Relaxed structures from a DFT study of these cases:
- (2,4-dimethylpentadienyl)(ethylcyclopentadienyl)ruthenium adsorbed on a full inhibitor layer of acetic acid (bound by AcOH → C2H3O2* + ½ H2; 7.6 per nm²) on bare Ru(0001)
- the reaction Ru(EtCp)(dmpd) → C14H19Ru* + H* (by C-H scission; Ru(EtCp)(dmpd) = (2,4-dimethylpentadienyl)(ethylcyclopentadienyl)ruthenium) at a full inhibitor layer of acetic acid (bound by AcOH → C2H3O2* + ½ H2; 7.6 per nm²) on bare Ru(0001)
- the reaction [C2H3O2]* + Ru(EtCp)(dmpd) → dmpd* + [C2H3O2]Ru(EtCp)* (Ru(EtCp)(dmpd) = (2,4-dimethylpentadienyl)(ethylcyclopentadienyl)ruthenium) at a full inhibitor layer of acetic acid (bound by AcOH → C2H3O2* + ½ H2; 7.6 per nm²) on bare Ru(0001)
- (2,4-dimethylpentadienyl)(ethylcyclopentadienyl)ruthenium adsorbed on a full inhibitor layer of acetic acid (bound by AcOH → C2H3O2* + ½ H2; 7.6 per nm²), less one molecule per cell, on bare Ru(0001)
- the reaction Ru(EtCp)(dmpd) → C14H19Ru* + H* (by C-H scission; Ru(EtCp)(dmpd) = (2,4-dimethylpentadienyl)(ethylcyclopentadienyl)ruthenium) at a full inhibitor layer of acetic acid (bound by AcOH → C2H3O2* + ½ H2; 7.6 per nm²), less one molecule per cell, on bare Ru(0001)
- the reaction [C2H3O2]* + Ru(EtCp)(dmpd) → dmpd* + [C2H3O2]Ru(EtCp)* (Ru(EtCp)(dmpd) = (2,4-dimethylpentadienyl)(ethylcyclopentadienyl)ruthenium) at a full inhibitor layer of acetic acid (bound by AcOH → C2H3O2* + ½ H2; 7.6 per nm²), less one molecule per cell, on bare Ru(0001)

They can include metastable forms and reference structures, such as a clean host or a free molecule. Learned potentials proposed many of the starting structures, and made any amorphous part.

A slab (C38H56O24Ru101), relaxed in r2SCAN+rVV10 with the first 50 atoms held:
219
Lattice="13.485 0 0 -6.7425 11.6784 0 0 0 30" pbc="T T F"
Ru 0 1.557 6
Ru 2.697 1.557 6
Ru 5.394 1.557 6
Ru 8.091 1.557 6
Ru 10.788 1.557 6
Ru -1.349 3.893 6
Ru 1.348 3.893 6
Ru 4.045 3.893 6
Ru 6.742 3.893 6
Ru 9.439 3.893 6
Ru -2.697 6.229 6
Ru 0 6.229 6
Ru 2.697 6.229 6
Ru 5.394 6.229 6
Ru 8.091 6.229 6
Ru -4.046 8.564 6
Ru -1.349 8.564 6
Ru 1.348 8.564 6
Ru 4.045 8.564 6
Ru 6.742 8.564 6
Ru -5.394 10.9 6
Ru -2.697 10.9 6
Ru 0 10.9 6
Ru 2.697 10.9 6
Ru 5.394 10.9 6
Ru 1.348 0.779 8.126
Ru 4.045 0.779 8.126
Ru 6.742 0.779 8.126
Ru 9.439 0.779 8.126
Ru 12.136 0.779 8.126
Ru 0 3.114 8.126
Ru 2.697 3.114 8.126
Ru 5.394 3.114 8.126
Ru 8.091 3.114 8.126
Ru 10.788 3.114 8.126
Ru -1.349 5.45 8.126
Ru 1.348 5.45 8.126
Ru 4.045 5.45 8.126
Ru 6.742 5.45 8.126
Ru 9.439 5.45 8.126
Ru -2.697 7.786 8.126
Ru 0 7.786 8.126
Ru 2.697 7.786 8.126
Ru 5.394 7.786 8.126
Ru 8.091 7.786 8.126
Ru -4.046 10.121 8.126
Ru -1.349 10.121 8.126
Ru 1.348 10.121 8.126
Ru 4.045 10.121 8.126
Ru 6.742 10.121 8.126
Ru 0.003 1.561 10.25
Ru 4.05 3.889 10.247
Ru 2.687 6.224 10.242
Ru 5.389 6.222 10.247
Ru 4.044 8.569 10.242
Ru 2.701 1.552 10.254
Ru 5.4 1.555 10.258
Ru 8.09 1.556 10.254
Ru 10.794 1.561 10.26
Ru -1.347 3.892 10.257
Ru 1.351 3.896 10.253
Ru 6.748 3.895 10.261
Ru 9.443 3.889 10.267
Ru -2.706 6.23 10.255
Ru -0.004 6.231 10.252
Ru 8.092 6.221 10.257
Ru -4.044 8.558 10.257
Ru -1.351 8.564 10.256
Ru 1.35 8.566 10.25
Ru 6.749 8.566 10.25
Ru -5.403 10.895 10.259
Ru -2.697 10.899 10.257
Ru -0.003 10.899 10.256
Ru 2.697 10.904 10.256
Ru 5.399 10.908 10.252
Ru 5.393 7.781 12.233
Ru 1.353 0.75 12.285
Ru 4.075 0.793 12.297
Ru 6.776 0.751 12.297
Ru 9.485 0.795 12.301
Ru 12.142 0.778 12.294
Ru 0.039 3.114 12.296
Ru 2.68 3.119 12.285
Ru 5.395 3.089 12.293
Ru 8.099 3.12 12.298
Ru 10.824 3.139 12.309
Ru -1.371 5.447 12.284
Ru 4.037 5.446 12.27
Ru 9.399 5.44 12.314
Ru 1.334 5.481 12.294
Ru 6.682 5.472 12.308
Ru -2.692 7.797 12.304
Ru 0.022 7.774 12.287
Ru 2.733 7.801 12.276
Ru 8.083 7.784 12.285
Ru -4.064 10.146 12.299
Ru -1.366 10.096 12.295
Ru 1.338 10.135 12.293
Ru 4.046 10.102 12.281
Ru 6.726 10.074 12.304
O 1.399 0.581 14.341
O 12.007 0.748 14.346
O 2.512 3.142 14.349
O 8.128 3.287 14.347
O -1.454 5.332 14.337
O 4.099 5.448 14.318
O 0.179 7.646 14.343
O 7.948 7.846 14.338
O 2.997 7.919 14.35
O -1.47 9.909 14.343
O 6.954 0.571 14.354
O 9.762 0.84 14.363
O 4.226 0.942 14.37
O 5.336 2.891 14.357
O 0.271 3.098 14.361
O 11.018 3.334 14.394
O 9.135 5.298 14.384
O 6.331 5.591 14.42
O 1.293 5.701 14.365
O -2.62 7.976 14.363
O 6.661 9.687 14.387
O 4.025 9.905 14.355
O 1.282 10.28 14.368
O -4.164 10.359 14.387
C 10.892 0.809 14.928
C 4.833 1.89 14.935
C 1.395 3.103 14.93
C -1.919 4.33 14.941
C 8.544 4.323 14.931
C 5.189 5.453 14.943
C 0.79 6.71 14.925
C 7.281 8.729 14.934
C 3.557 8.89 14.928
C -2.067 8.959 14.924
C -4.745 11.33 14.943
C 0.776 11.284 14.936
C 10.899 0.833 16.429
C 4.985 1.831 16.429
C 1.409 3.095 16.432
C -1.799 4.368 16.435
C 8.33 4.388 16.415
C 5.085 5.297 16.438
C 0.911 6.82 16.419
C 7.198 8.59 16.427
C 3.711 8.795 16.422
C -2.091 9.012 16.421
C 0.825 11.341 16.436
C -4.761 11.399 16.443
H 6.013 2.085 16.684
H 7.658 3.591 16.727
H -0.744 4.409 16.69
H 5.643 4.416 16.739
H 4.039 5.188 16.719
H 7.91 5.361 16.665
H 6.635 7.686 16.657
H 3.911 7.763 16.706
H 0.942 7.87 16.701
H 2.625 0.541 16.757
H 7.834 0.67 16.752
H 4.749 0.838 16.803
H 11.891 1.086 16.798
H 10.158 1.547 16.786
H 0.552 2.547 16.818
H 2.331 2.659 16.801
H 1.361 4.128 16.78
H -2.268 5.279 16.805
H 1.811 6.312 16.763
H -2.931 8.449 16.819
H 8.195 8.461 16.847
H -1.163 8.581 16.802
H 4.508 9.448 16.763
H -2.15 10.047 16.751
H 1.544 10.628 16.826
H -0.163 11.102 16.83
H 3.876 11.525 16.799
H -5.775 11.623 16.777
H 4.33 2.565 16.898
H 11.243 3.494 16.903
H 9.273 4.283 16.946
H 0.036 6.363 16.885
H 2.778 9.089 16.901
H 6.714 9.449 16.882
H -4.406 10.477 16.891
H 5.521 6.151 16.956
H 9.522 6.803 17.573
C -3.776 6.64 18.623
H -1.595 7.085 18.844
H -5.429 10.271 19.199
H -3.646 10.694 19.166
C -2.517 6.745 19.291
H -1.99 9.968 19.256
H 7.712 5.987 19.409
H 6.918 8.874 19.357
C 8.76 6.178 19.594
C 7.807 9.369 19.742
C -2.988 10.01 19.685
Ru -3.962 8.141 20.181
C -2.69 6.342 20.645
C 9.427 5.986 20.842
C -3.037 9.856 21.103
C 7.973 9.278 21.159
H -0.95 9.412 21.298
H -1.918 6.332 21.399
H 6.311 7.956 21.452
C -4.269 9.603 21.778
C -1.767 9.8 21.908
H 8.81 4.347 22.031
C 6.888 8.688 22.019
C 8.802 5.442 22.088
H 7.747 5.732 22.106
H -1.479 10.805 22.235
H 6.192 9.47 22.341
H -1.869 9.17 22.794
H -4.199 9.402 22.844
H 7.287 8.202 22.911
H -2.97 5.522 23.421
C 9.486 5.883 23.375
H -3.973 6.973 23.443
H 8.961 5.494 24.248

A slab (C38H56O24Ru101), relaxed in r2SCAN+rVV10 with the first 50 atoms held:
219
Lattice="13.485 0 0 -6.7425 11.6784 0 0 0 30" pbc="T T F"
Ru 0 1.557 6
Ru 2.697 1.557 6
Ru 5.394 1.557 6
Ru 8.091 1.557 6
Ru 10.788 1.557 6
Ru -1.349 3.893 6
Ru 1.348 3.893 6
Ru 4.045 3.893 6
Ru 6.742 3.893 6
Ru 9.439 3.893 6
Ru -2.697 6.229 6
Ru 0 6.229 6
Ru 2.697 6.229 6
Ru 5.394 6.229 6
Ru 8.091 6.229 6
Ru -4.046 8.564 6
Ru -1.349 8.564 6
Ru 1.348 8.564 6
Ru 4.045 8.564 6
Ru 6.742 8.564 6
Ru -5.394 10.9 6
Ru -2.697 10.9 6
Ru 0 10.9 6
Ru 2.697 10.9 6
Ru 5.394 10.9 6
Ru 1.348 0.779 8.126
Ru 4.045 0.779 8.126
Ru 6.742 0.779 8.126
Ru 9.439 0.779 8.126
Ru 12.136 0.779 8.126
Ru 0 3.114 8.126
Ru 2.697 3.114 8.126
Ru 5.394 3.114 8.126
Ru 8.091 3.114 8.126
Ru 10.788 3.114 8.126
Ru -1.349 5.45 8.126
Ru 1.348 5.45 8.126
Ru 4.045 5.45 8.126
Ru 6.742 5.45 8.126
Ru 9.439 5.45 8.126
Ru -2.697 7.786 8.126
Ru 0 7.786 8.126
Ru 2.697 7.786 8.126
Ru 5.394 7.786 8.126
Ru 8.091 7.786 8.126
Ru -4.046 10.121 8.126
Ru -1.349 10.121 8.126
Ru 1.348 10.121 8.126
Ru 4.045 10.121 8.126
Ru 6.742 10.121 8.126
Ru 0.003 1.565 10.244
Ru 2.691 6.226 10.248
Ru -4.04 8.556 10.248
Ru -5.395 10.901 10.247
Ru 5.392 10.905 10.241
Ru 2.7 1.557 10.255
Ru 5.397 1.554 10.257
Ru 8.09 1.553 10.254
Ru 10.791 1.561 10.258
Ru -1.348 3.893 10.257
Ru 1.351 3.898 10.255
Ru 4.051 3.891 10.251
Ru 6.743 3.89 10.26
Ru 9.44 3.889 10.264
Ru -2.706 6.227 10.253
Ru -0.002 6.23 10.253
Ru 5.389 6.233 10.26
Ru 8.088 6.222 10.26
Ru -1.349 8.563 10.255
Ru 1.352 8.566 10.252
Ru 4.05 8.563 10.253
Ru 6.746 8.559 10.251
Ru -2.7 10.896 10.254
Ru -0.005 10.898 10.255
Ru 2.698 10.902 10.256
Ru 6.73 10.127 12.244
Ru 6.769 0.749 12.296
Ru 1.347 0.75 12.283
Ru 4.059 0.78 12.292
Ru 9.484 0.793 12.304
Ru 12.139 0.776 12.282
Ru 0.036 3.114 12.293
Ru 2.68 3.124 12.291
Ru 5.388 3.074 12.299
Ru 8.099 3.111 12.291
Ru 10.82 3.14 12.306
Ru -1.371 5.445 12.284
Ru 4.041 5.449 12.28
Ru 6.686 5.439 12.312
Ru 9.397 5.433 12.317
Ru 1.336 5.482 12.299
Ru -2.692 7.792 12.296
Ru 0.025 7.774 12.289
Ru 2.732 7.808 12.288
Ru 5.442 7.808 12.297
Ru 8.092 7.783 12.284
Ru -4.085 10.132 12.286
Ru -1.374 10.095 12.296
Ru 1.33 10.137 12.292
Ru 4.048 10.107 12.287
O 12.015 0.733 14.335
O 8.155 3.233 14.329
O -1.457 5.331 14.338
O 4.126 5.457 14.324
O 0.16 7.642 14.344
O 7.999 7.835 14.347
O -2.627 7.955 14.345
O 1.328 0.529 14.354
O 6.934 0.581 14.355
O 4.171 0.891 14.36
O 9.771 0.853 14.373
O 5.303 2.828 14.366
O 0.256 3.091 14.356
O 2.496 3.128 14.361
O 11.024 3.329 14.391
O 9.127 5.262 14.395
O 6.364 5.38 14.415
O 1.29 5.706 14.37
O 2.926 7.983 14.352
O 5.768 8.012 14.385
O -1.519 9.912 14.351
O 3.996 9.951 14.361
O -4.307 10.264 14.367
O 1.255 10.289 14.364
C 10.904 0.817 14.927
C 4.792 1.827 14.934
C 1.375 3.085 14.934
C -1.923 4.329 14.94
C 8.562 4.264 14.928
C 5.216 5.375 14.943
C 0.776 6.711 14.928
C 6.905 7.98 14.942
C -2.107 8.949 14.919
C 3.493 8.946 14.932
C -4.855 11.243 14.941
C 0.766 11.3 14.935
C 10.952 0.861 16.427
C 4.932 1.731 16.428
C 1.377 3.045 16.435
C 8.374 4.256 16.417
C -1.832 4.379 16.437
C 5.085 5.266 16.437
C 0.883 6.819 16.424
C 6.949 8.195 16.428
C 3.575 8.883 16.43
C -2.184 8.981 16.414
C -4.854 11.267 16.442
C 0.875 11.356 16.431
H 7.428 3.771 16.644
H 6.751 9.251 16.624
H 4.952 0.686 16.73
H 5.844 2.231 16.746
H 4.704 4.271 16.662
H -0.793 4.532 16.715
H 3.668 7.848 16.749
H 0.928 7.869 16.706
H -3.18 8.691 16.738
H 1.89 11.104 16.723
H 0.963 0.032 16.81
H 2.723 0.213 16.768
H 7.375 0.67 16.798
H 11.901 1.284 16.75
H 10.113 1.434 16.818
H 2.16 2.379 16.786
H 0.416 2.706 16.813
H 1.589 4.048 16.81
H -2.406 5.234 16.796
H 8.395 5.268 16.813
H 4.34 5.981 16.783
H 1.767 6.293 16.778
H 7.929 7.947 16.828
H -1.47 8.262 16.821
H 4.421 9.461 16.792
H -1.954 9.976 16.79
H 4.141 11.52 16.811
H 4.087 2.22 16.914
H 11.289 3.467 16.898
H 9.169 3.675 16.883
H 6.029 5.417 16.95
H -0.005 6.379 16.88
H 6.173 7.622 16.929
H 2.657 9.283 16.861
H -4.71 10.271 16.851
H 0.196 10.621 16.87
H -3.757 6.868 17.62
C -3.655 6.719 18.682
H -1.508 7.24 19.069
H -5.587 10.256 19.125
H -3.829 10.768 19.087
H -2.14 10.137 19.227
H 7.802 6.007 19.318
H 6.828 8.807 19.307
C -2.456 6.882 19.448
C 8.825 6.235 19.581
C -3.146 10.137 19.639
C 7.686 9.357 19.689
Ru -4.018 8.239 20.189
C -2.708 6.496 20.797
C 9.409 6.098 20.872
H -0.491 4.86 20.996
C 7.842 9.312 21.108
C -3.207 10.039 21.064
H -1.096 9.762 21.308
H 6.262 7.897 21.42
C -4.43 9.733 21.731
H 8.904 5.757 21.765
H -0.954 7.212 21.758
C -1.006 5.06 21.937
C -1.7 6.425 21.897
C -1.951 10.109 21.889
C 6.786 8.677 21.973
H -1.732 4.261 22.094
H -1.747 11.145 22.176
H 6.041 9.423 22.268
H -0.271 5.018 22.744
H -2.02 9.511 22.8
H -4.362 9.57 22.804
H -2.19 6.62 22.855
H 7.207 8.239 22.88

A slab (C36H53O22Ru101), relaxed in r2SCAN+rVV10 with the first 50 atoms held:
212
Lattice="13.485 0 0 -6.7425 11.6784 0 0 0 30" pbc="T T F"
Ru 0 1.557 6
Ru 2.697 1.557 6
Ru 5.394 1.557 6
Ru 8.091 1.557 6
Ru 10.788 1.557 6
Ru -1.349 3.893 6
Ru 1.348 3.893 6
Ru 4.045 3.893 6
Ru 6.742 3.893 6
Ru 9.439 3.893 6
Ru -2.697 6.229 6
Ru 0 6.229 6
Ru 2.697 6.229 6
Ru 5.394 6.229 6
Ru 8.091 6.229 6
Ru -4.046 8.564 6
Ru -1.349 8.564 6
Ru 1.348 8.564 6
Ru 4.045 8.564 6
Ru 6.742 8.564 6
Ru -5.394 10.9 6
Ru -2.697 10.9 6
Ru 0 10.9 6
Ru 2.697 10.9 6
Ru 5.394 10.9 6
Ru 1.348 0.779 8.126
Ru 4.045 0.779 8.126
Ru 6.742 0.779 8.126
Ru 9.439 0.779 8.126
Ru 12.136 0.779 8.126
Ru 0 3.114 8.126
Ru 2.697 3.114 8.126
Ru 5.394 3.114 8.126
Ru 8.091 3.114 8.126
Ru 10.788 3.114 8.126
Ru -1.349 5.45 8.126
Ru 1.348 5.45 8.126
Ru 4.045 5.45 8.126
Ru 6.742 5.45 8.126
Ru 9.439 5.45 8.126
Ru -2.697 7.786 8.126
Ru 0 7.786 8.126
Ru 2.697 7.786 8.126
Ru 5.394 7.786 8.126
Ru 8.091 7.786 8.126
Ru -4.046 10.121 8.126
Ru -1.349 10.121 8.126
Ru 1.348 10.121 8.126
Ru 4.045 10.121 8.126
Ru 6.742 10.121 8.126
Ru 0.003 1.563 10.246
Ru 2.69 6.226 10.249
Ru 5.389 6.226 10.248
Ru 4.048 8.565 10.243
Ru 6.747 8.562 10.245
Ru -5.394 10.897 10.245
Ru 5.397 10.907 10.241
Ru 2.702 1.554 10.255
Ru 5.399 1.553 10.26
Ru 8.09 1.555 10.256
Ru 10.79 1.561 10.261
Ru -1.349 3.893 10.258
Ru 1.351 3.897 10.255
Ru 4.052 3.89 10.252
Ru 6.746 3.895 10.261
Ru 9.439 3.891 10.268
Ru -2.705 6.228 10.254
Ru -0.003 6.23 10.254
Ru 8.088 6.227 10.258
Ru -4.046 8.557 10.25
Ru -1.352 8.565 10.259
Ru 1.352 8.567 10.254
Ru -2.701 10.894 10.259
Ru -0.003 10.897 10.261
Ru 2.698 10.902 10.258
Ru 5.43 7.801 12.246
Ru 1.35 0.74 12.282
Ru 6.773 0.748 12.302
Ru 4.064 0.782 12.3
Ru 9.484 0.79 12.306
Ru 12.141 0.777 12.287
Ru 0.036 3.111 12.294
Ru 2.678 3.12 12.29
Ru 5.392 3.081 12.302
Ru 8.095 3.122 12.298
Ru 10.818 3.142 12.311
Ru -1.372 5.446 12.285
Ru 4.046 5.45 12.281
Ru 1.337 5.481 12.3
Ru 6.688 5.488 12.316
Ru 9.391 5.451 12.319
Ru -2.708 7.792 12.301
Ru 0.025 7.774 12.29
Ru 2.741 7.807 12.289
Ru 8.064 7.795 12.274
Ru -4.098 10.114 12.301
Ru -1.377 10.096 12.304
Ru 1.343 10.134 12.301
Ru 4.076 10.094 12.286
Ru 6.731 10.088 12.252
O 1.327 0.497 14.34
O 12.014 0.742 14.346
O 8.131 3.292 14.336
O -1.452 5.334 14.338
O 4.137 5.462 14.332
O 0.183 7.643 14.346
O 6.935 0.557 14.357
O 9.769 0.823 14.374
O 4.175 0.913 14.37
O 5.304 2.858 14.367
O 0.252 3.08 14.358
O 2.49 3.12 14.355
O 11.009 3.341 14.403
O 9.114 5.316 14.402
O 6.371 5.614 14.415
O 1.303 5.702 14.372
O -2.641 7.947 14.361
O 3.018 7.952 14.377
O -1.515 9.894 14.362
O 4.198 9.856 14.365
O -4.395 10.182 14.391
O 1.296 10.283 14.381
C 10.9 0.795 14.933
C 4.767 1.871 14.94
C 1.372 3.06 14.933
C -1.921 4.336 14.945
C 8.55 4.317 14.939
C 0.798 6.711 14.931
C -2.044 8.9 14.933
C 3.657 8.874 14.945
C -4.959 11.168 14.945
C 0.758 11.275 14.944
C 5.231 5.498 14.951
C 10.918 0.805 16.435
C 4.842 1.843 16.441
C 1.388 2.966 16.431
C 8.386 4.289 16.431
C -1.817 4.393 16.442
C 5.16 5.41 16.447
C 0.927 6.838 16.422
C 3.834 8.797 16.438
C -1.963 8.866 16.429
C -5.123 11.141 16.434
C 0.773 11.338 16.444
H 0.783 0.094 16.727
H 5.87 2.036 16.748
H 2.11 2.213 16.737
H 7.447 3.797 16.67
H 5.479 4.413 16.744
H -0.789 4.626 16.709
H 1.157 7.874 16.667
H -0.967 9.168 16.745
H 4.765 9.288 16.72
H 7.966 0.603 16.752
H 4.517 0.878 16.825
H 11.911 1.06 16.8
H 10.176 1.51 16.807
H 4.208 2.631 16.847
H 0.404 2.707 16.812
H 1.704 3.927 16.843
H -2.456 5.202 16.801
H 4.135 5.562 16.782
H 1.706 6.179 16.799
H 3.82 7.763 16.774
H -2.186 7.865 16.792
H -4.522 8.07 16.764
H -2.689 9.566 16.847
H -5.263 10.129 16.802
H -0.254 11.317 16.809
H 3.906 11.49 16.797
H 11.374 3.455 16.905
H 9.188 3.687 16.859
H 8.419 5.288 16.856
H 5.84 6.122 16.909
H -0.026 6.59 16.892
H 3.012 9.325 16.924
H 1.324 10.502 16.868
H -4.213 11.529 16.899
C 8.622 7.677 17.711
H 6.451 8.178 17.705
C 7.28 7.682 18.187
H -3.023 6.746 18.611
C 9.402 6.949 18.673
H -2.275 9.697 19.201
H 6.609 10.73 19.18
C 7.223 6.948 19.405
H -3.447 11.062 19.397
H -5.232 11.455 19.391
H 9.592 3.948 19.546
Ru -4.907 8.722 19.635
C 8.538 6.487 19.715
C -3.197 10.042 19.662
C -5.9 10.647 19.655
H 7.899 3.83 20.018
H 6.339 6.778 20.004
C 8.895 4.106 20.371
C 8.924 5.568 20.827
H 5.485 9.582 20.921
H -1.761 8.189 20.954
C -3.431 9.534 20.977
C 7.569 10.083 20.966
H 9.169 3.432 21.185
H 9.928 5.821 21.178
C -4.71 9.649 21.599
H 8.247 5.71 21.674
C -2.377 8.722 21.68
C 6.265 9.787 21.656
H -1.711 9.379 22.248
H 5.941 10.655 22.239
H 6.34 8.932 22.33
H -2.808 7.997 22.372
H -4.827 9.138 22.551

A slab (C36H53O22Ru101), relaxed in r2SCAN+rVV10 with the first 50 atoms held:
212
Lattice="13.485 0 0 -6.7425 11.6784 0 0 0 30" pbc="T T F"
Ru 0 1.557 6
Ru 2.697 1.557 6
Ru 5.394 1.557 6
Ru 8.091 1.557 6
Ru 10.788 1.557 6
Ru -1.349 3.893 6
Ru 1.348 3.893 6
Ru 4.045 3.893 6
Ru 6.742 3.893 6
Ru 9.439 3.893 6
Ru -2.697 6.229 6
Ru 0 6.229 6
Ru 2.697 6.229 6
Ru 5.394 6.229 6
Ru 8.091 6.229 6
Ru -4.046 8.564 6
Ru -1.349 8.564 6
Ru 1.348 8.564 6
Ru 4.045 8.564 6
Ru 6.742 8.564 6
Ru -5.394 10.9 6
Ru -2.697 10.9 6
Ru 0 10.9 6
Ru 2.697 10.9 6
Ru 5.394 10.9 6
Ru 1.348 0.779 8.126
Ru 4.045 0.779 8.126
Ru 6.742 0.779 8.126
Ru 9.439 0.779 8.126
Ru 12.136 0.779 8.126
Ru 0 3.114 8.126
Ru 2.697 3.114 8.126
Ru 5.394 3.114 8.126
Ru 8.091 3.114 8.126
Ru 10.788 3.114 8.126
Ru -1.349 5.45 8.126
Ru 1.348 5.45 8.126
Ru 4.045 5.45 8.126
Ru 6.742 5.45 8.126
Ru 9.439 5.45 8.126
Ru -2.697 7.786 8.126
Ru 0 7.786 8.126
Ru 2.697 7.786 8.126
Ru 5.394 7.786 8.126
Ru 8.091 7.786 8.126
Ru -4.046 10.121 8.126
Ru -1.349 10.121 8.126
Ru 1.348 10.121 8.126
Ru 4.045 10.121 8.126
Ru 6.742 10.121 8.126
Ru 2.688 6.225 10.25
Ru -4.05 8.557 10.243
Ru 4.049 8.568 10.245
Ru 6.742 8.559 10.242
Ru -2.695 10.901 10.244
Ru 0.009 1.559 10.259
Ru 2.701 1.556 10.256
Ru 5.398 1.552 10.26
Ru 8.089 1.556 10.259
Ru 10.79 1.563 10.262
Ru -1.349 3.89 10.26
Ru 1.349 3.898 10.259
Ru 4.051 3.891 10.253
Ru 6.747 3.894 10.26
Ru 9.44 3.89 10.271
Ru -2.704 6.228 10.253
Ru -0.003 6.231 10.256
Ru 5.387 6.224 10.25
Ru 8.091 6.225 10.254
Ru -1.349 8.564 10.255
Ru 1.35 8.567 10.254
Ru -5.399 10.899 10.251
Ru -0.001 10.898 10.262
Ru 2.7 10.904 10.259
Ru 5.401 10.903 10.252
Ru 5.415 7.79 12.245
Ru -4.056 10.108 12.243
Ru 1.359 0.728 12.3
Ru 6.77 0.75 12.306
Ru 4.057 0.78 12.302
Ru 9.479 0.794 12.307
Ru 12.132 0.783 12.292
Ru 0.035 3.109 12.303
Ru 2.675 3.121 12.29
Ru 5.392 3.083 12.301
Ru 8.094 3.126 12.305
Ru 10.818 3.142 12.315
Ru -1.372 5.445 12.284
Ru 4.043 5.45 12.283
Ru 1.333 5.486 12.306
Ru 6.69 5.486 12.306
Ru 9.393 5.455 12.315
Ru -2.717 7.797 12.295
Ru 0.016 7.779 12.291
Ru 2.736 7.805 12.288
Ru 8.083 7.791 12.264
Ru -1.381 10.099 12.299
Ru 1.342 10.135 12.299
Ru 4.065 10.098 12.286
Ru 6.768 10.1 12.293
O 2.492 3.128 14.349
O 8.123 3.322 14.35
O -1.465 5.346 14.337
O 4.144 5.472 14.339
O 0.132 7.651 14.346
O 1.355 0.408 14.379
O 6.92 0.553 14.364
O 9.743 0.835 14.378
O 11.986 0.767 14.353
O 4.169 0.926 14.366
O 5.299 2.872 14.363
O 0.255 3.062 14.377
O 11.001 3.352 14.41
O 9.116 5.342 14.394
O 1.276 5.72 14.381
O 6.375 5.684 14.4
O 2.992 7.948 14.374
O -2.764 8.007 14.37
O -1.599 9.932 14.368
O 4.128 9.878 14.356
O 7.015 10.117 14.372
O 1.262 10.268 14.376
C 10.871 0.823 14.94
C 4.746 1.891 14.936
C 1.382 3.058 14.939
C -1.938 4.353 14.949
C 8.546 4.352 14.941
C 5.239 5.567 14.948
C 0.743 6.718 14.935
C 3.604 8.892 14.939
C -2.189 8.975 14.943
C 0.712 11.251 14.945
C -5.94 11.107 14.954
C 10.897 0.855 16.441
C 4.79 1.886 16.438
C 1.431 2.958 16.437
C -1.842 4.424 16.447
C 8.377 4.353 16.433
C 5.181 5.553 16.448
C 0.823 6.838 16.431
C 3.774 8.839 16.433
C -2.231 9.018 16.441
C 0.671 11.263 16.446
C -5.922 11.087 16.454
H 2.057 2.109 16.707
H 7.397 3.947 16.673
H -0.805 4.613 16.717
H 1.148 7.848 16.68
H 4.796 9.132 16.676
H 0.545 0.387 16.841
H 7.901 0.489 16.81
H 4.372 0.962 16.835
H 11.834 1.286 16.788
H 10.048 1.422 16.819
H 5.826 2 16.761
H 4.219 2.735 16.813
H 1.895 3.861 16.84
H 5.44 4.551 16.791
H -2.441 5.269 16.791
H 8.49 5.352 16.848
H 4.17 5.777 16.782
H 1.512 6.107 16.848
H 3.557 7.848 16.818
H -2.842 8.209 16.83
H -1.213 8.935 16.824
H -2.632 9.979 16.767
H 6.886 10.329 16.84
H -4.914 10.858 16.811
H -0.37 11.287 16.767
H 4.087 11.511 16.816
H 0.437 2.83 16.856
H 11.301 3.508 16.92
H 9.121 3.687 16.872
H 5.902 6.249 16.872
H -0.172 6.695 16.854
H 3.098 9.558 16.896
H 1.155 10.381 16.858
H 8.249 8.2 17.066
C 8.097 7.835 18.071
H 5.931 8.254 18.458
H -3.382 7.009 18.662
C 6.864 7.826 18.795
C 9.064 7.181 18.907
H -2.536 9.872 19.114
H -3.669 11.275 19.266
H 1.297 0.025 19.393
H 6.38 10.986 19.411
C -3.408 10.284 19.616
C -6.09 10.937 19.8
Ru -5.123 9.003 19.888
C 7.067 7.166 20.038
C 8.432 6.759 20.116
H 6.316 7.016 20.799
H 9.026 4.909 20.961
H -1.864 8.563 20.959
C -3.518 9.926 20.996
C 9.085 5.976 21.212
H -3.335 6.222 21.228
C -5.986 10.515 21.16
H 5.417 10.045 21.366
C -2.405 9.179 21.68
C -4.729 10.134 21.719
C 6.265 10.315 21.998
H -1.685 9.883 22.108
H -2.77 8.537 22.484
H 6.002 11.244 22.515
H 7.435 5.871 22.622
C 8.474 6.202 22.589
H 6.401 9.534 22.749
H -4.756 9.74 22.732
H 8.494 7.263 22.846
H 9.021 5.65 23.354
